Relaxed surfaces of CaGeO3 (C2/c)

Miller indices refer to the conventional cell with roughly a = 12.0 Å, b = 7.0 Å, c = 10.9 Å, beta = 111.0°. A slab's termination, or an adsorbate's site, needn't be the most stable one. Unless it was free, the lattice is the bulk crystal's, which may come from another functional.

A (10-1) slab (18 Ca, 18 Ge and 54 O atoms), relaxed in r2SCAN:
90
Lattice="6.9258 0 0 0 13.0418 0 0 0 29.8184" pbc="T T F"
O 0.867 2.527 7.656
O 2.596 9.048 7.656
Ge 0.492 1.326 8.781
Ca 1.92 4.123 8.832
Ge 2.971 7.847 8.781
Ca 1.543 10.644 8.832
O 2.423 6.248 9.054
O 1.04 12.769 9.054
O 5.657 1.128 9.155
O 4.732 7.649 9.155
O 4.003 3.601 9.366
O 6.386 10.122 9.366
Ge 4.608 2.191 10.131
Ge 5.781 8.712 10.131
O 1.182 2.101 10.322
Ca 5.22 5.506 10.324
O 2.281 8.622 10.322
Ca 5.169 12.027 10.324
O 0.66 4.741 10.901
O 2.803 11.262 10.901
O 3.877 0.944 11.07
O 6.512 7.465 11.07
O 5.548 3.038 11.426
O 4.841 9.559 11.426
Ge 0.396 3.145 11.521
Ge 3.066 9.666 11.521
Ca 1.855 0.213 11.694
Ca 1.608 6.734 11.694
O 4.05 5.931 12.178
O 6.339 12.452 12.178
O 0.69 2.276 12.974
O 2.773 8.797 12.974
Ca 5.195 1.532 13.375
Ca 5.193 8.053 13.375
Ge 3.773 5.006 13.608
Ge 6.616 11.527 13.608
O 1.99 5.054 13.768
O 1.473 11.574 13.768
O 3.147 0.688 13.902
O 0.315 7.209 13.902
O 4.155 3.423 14.116
O 6.234 9.943 14.116
Ca 1.731 2.733 14.909
Ge 0.959 5.993 14.909
O 4.516 5.993 14.909
Ca 1.731 9.254 14.909
Ge 2.504 12.514 14.909
O 5.873 12.514 14.909
O 6.234 2.043 15.702
O 4.155 8.564 15.702
O 0.315 4.778 15.916
O 3.147 11.298 15.916
O 1.473 0.412 16.051
O 1.99 6.933 16.051
Ge 6.616 0.459 16.21
Ge 3.773 6.98 16.21
Ca 5.193 3.934 16.444
Ca 5.195 10.455 16.444
O 2.773 3.19 16.844
O 0.69 9.711 16.844
O 4.05 6.055 17.64
O 6.339 12.576 17.64
Ca 1.608 5.252 18.124
Ca 1.855 11.773 18.124
Ge 3.066 2.32 18.298
Ge 0.396 8.841 18.298
O 4.841 2.427 18.392
O 5.548 8.948 18.392
O 6.512 4.522 18.749
O 3.877 11.043 18.749
O 2.803 0.724 18.918
O 0.66 7.245 18.918
O 2.281 3.364 19.496
Ca 5.22 6.48 19.495
O 1.182 9.885 19.496
Ca 5.169 13.001 19.495
Ge 5.781 3.274 19.688
Ge 4.608 9.795 19.688
O 6.386 1.864 20.452
O 4.003 8.385 20.452
O 4.732 4.338 20.663
O 5.657 10.859 20.663
O 2.423 5.738 20.764
O 1.04 12.259 20.764
Ca 1.543 1.342 20.987
Ge 2.971 4.139 21.038
Ca 1.92 7.863 20.987
Ge 0.492 10.66 21.038
O 2.596 2.938 22.162
O 0.867 9.459 22.162

A (11-1) slab (12 Ca, 12 Ge and 36 O atoms), relaxed in r2SCAN with the first 28 atoms held:
60
Lattice="6.9093 0 0 0.0775 11.0124 0 0 0 27.6579" pbc="T T F"
O 2.161 4.676 11.364
O 3.214 8.414 11.482
Ge 1.424 8.489 11.622
O 1.138 10.17 11.571
O 6.317 3.107 11.986
Ge 2.741 3.168 11.955
O 2.07 1.705 12.529
O 1.071 7.212 12.699
Ca 0.041 0.721 12.887
Ca 3.497 6.251 12.948
O 4.584 10.862 13.084
O 3.769 3.662 13.342
Ge 5.557 3.674 13.509
O 5.894 5.348 13.471
Ge 4.868 9.541 14.149
O 4.53 7.867 14.187
O 6.656 9.553 14.316
O 5.841 2.353 14.574
Ca 6.928 6.963 14.71
Ca 3.397 1.481 14.771
O 2.444 6.003 14.959
O 1.368 0.497 15.129
Ge 0.775 10.047 15.703
O 4.108 10.108 15.672
Ge 2.092 4.726 16.036
O 2.377 3.044 16.087
O 0.301 4.801 16.176
O 1.354 8.538 16.294
O 0.883 8.775 7.632
Ge 1.461 7.442 8.501
O 1.293 5.735 8.676
O 3.278 7.449 8.708
Ca 3.475 5.107 9.337
Ca 6.881 10.125 9.26
O 5.578 4.076 9.471
O 4.848 9.599 9.812
O 0.669 7.925 10.119
Ge 4.239 8.021 10.077
O 6.207 1.088 10.163
Ge 5.557 2.644 10.395
O 3.773 2.387 10.681
O 4.854 6.512 10.668
Ca 6.948 5.578 10.803
Ca 3.457 11.011 11.199
Ca 0.058 2.204 16.459
Ca 3.477 7.637 16.854
O 5.571 6.702 16.99
O 6.651 10.828 16.977
Ge 4.868 10.571 17.263
O 4.141 1.114 17.495
O 2.846 5.289 17.539
Ge 6.186 5.194 17.581
O 5.577 3.616 17.845
O 4.847 9.139 18.187
Ca 6.95 8.107 18.321
Ca 3.543 3.09 18.398
O 0.237 5.765 18.95
O 2.223 7.479 18.982
Ge 2.055 5.773 19.157
O 2.632 4.44 20.026

A (110) slab (24 Ca, 24 Ge and 72 O atoms), relaxed in r2SCAN with the first 42 atoms held:
120
Lattice="10.9535 0 0 4.2396 13.1521 0 0 0 26.7954" pbc="T T F"
O 2.738 2.416 11.411
O 4.858 8.992 11.411
Ca 11.325 3.57 11.453
Ca 13.445 10.147 11.453
Ge 2.115 0.739 11.559
Ge 4.234 7.315 11.559
O 0.423 0.986 11.753
O 2.543 7.562 11.753
O 7.677 1.407 12.38
O 5.497 6.554 12.422
O 9.797 7.983 12.38
O 7.616 13.13 12.422
Ca 5.105 1.94 12.463
Ge 8.215 3.115 12.539
Ca 7.225 8.516 12.463
Ge 10.335 9.691 12.539
O 6.749 3.958 12.766
O 8.869 10.534 12.766
Ca 9.894 0.359 13.398
O 9.681 2.943 13.395
O 12.226 4.351 13.401
Ca 12.013 6.935 13.398
O 11.801 9.519 13.395
O 14.345 10.928 13.401
O 4.205 3.336 14.03
O 6.324 9.912 14.03
Ge 2.738 4.179 14.257
Ca 5.848 5.354 14.333
Ge 4.858 10.755 14.257
Ca 7.968 11.93 14.333
O 5.457 0.74 14.374
O 3.276 5.887 14.415
O 7.577 7.316 14.374
O 5.396 12.463 14.415
O 10.531 6.308 15.043
O 12.651 12.884 15.043
Ge 8.839 6.555 15.237
Ge 10.959 13.131 15.237
Ca 10.582 3.724 15.343
Ca 12.702 10.3 15.343
O 8.215 4.878 15.384
O 10.335 11.454 15.384
O 3.423 7.44 7.528
O 1.228 0.162 7.558
Ca 3.327 9.681 7.751
O 6.447 6.442 8.176
O 8.554 12.985 8.233
Ge 2.72 0.488 8.296
Ge 4.909 7.144 8.339
O 3.232 2.227 8.496
O 5.443 8.922 8.503
O 9.443 10.003 8.544
O 7.412 3.389 8.555
Ca 5.709 1.688 8.73
Ca 7.867 8.288 8.737
O 12.524 9.345 8.927
O 10.499 2.574 9.218
Ge 8.808 2.774 9.336
Ge 10.841 9.414 9.311
Ca 10.789 0.253 9.443
O 8.3 1.006 9.477
O 10.46 7.653 9.488
Ca 12.76 6.647 9.616
O 4.108 10.963 9.616
Ge 3.265 3.284 9.924
O 2.123 4.539 9.877
O 4.31 6.561 9.931
Ge 5.445 9.936 10.004
O 6.455 13.055 9.99
O 4.983 3.352 10.221
Ca 6.598 4.996 10.278
O 7.13 9.964 10.328
Ca 8.631 11.744 10.31
O 8.05 6.879 10.601
O 5.921 0.288 10.652
O 8.7 3.699 10.908
O 10.908 10.218 10.906
Ge 7.621 0.299 10.975
Ge 9.738 6.893 10.967
O 10.987 5.804 11.332
O 13.042 12.316 11.423
O 13.104 8.13 15.373
O 10.92 1.491 15.464
Ge 1.215 0.401 15.828
Ge 3.333 6.995 15.82
O 2.253 3.595 15.888
O 4.285 10.228 15.889
O 5.033 7.006 16.144
O 2.904 0.415 16.194
Ca 4.356 2.298 16.518
Ca 6.563 8.702 16.485
O 8.064 10.482 16.467
O 5.971 3.942 16.574
O 8.738 7.392 16.805
Ge 9.748 10.511 16.792
O 6.643 0.733 16.864
O 8.831 2.756 16.919
Ge 7.689 4.01 16.872
Ca 9.147 0.648 17.18
O 11.085 9.483 17.179
O 2.654 6.288 17.319
O 4.733 12.793 17.308
Ca 11.118 7.041 17.353
Ge 2.145 4.52 17.46
Ge 4.352 11.032 17.485
O 11.408 4.72 17.577
O 13.622 11.101 17.868
Ca 5.244 5.606 18.066
Ca 7.327 12.158 18.058
O 3.542 3.905 18.24
O 7.721 5.067 18.299
O 5.75 10.443 18.252
O 9.751 11.525 18.293
Ge 6.045 0.15 18.456
Ge 8.234 6.806 18.5
O 4.506 0.852 18.62
O 6.639 7.461 18.563
Ca 11.867 10.765 19.045
O 9.725 7.132 19.237
O 11.77 13.006 19.268
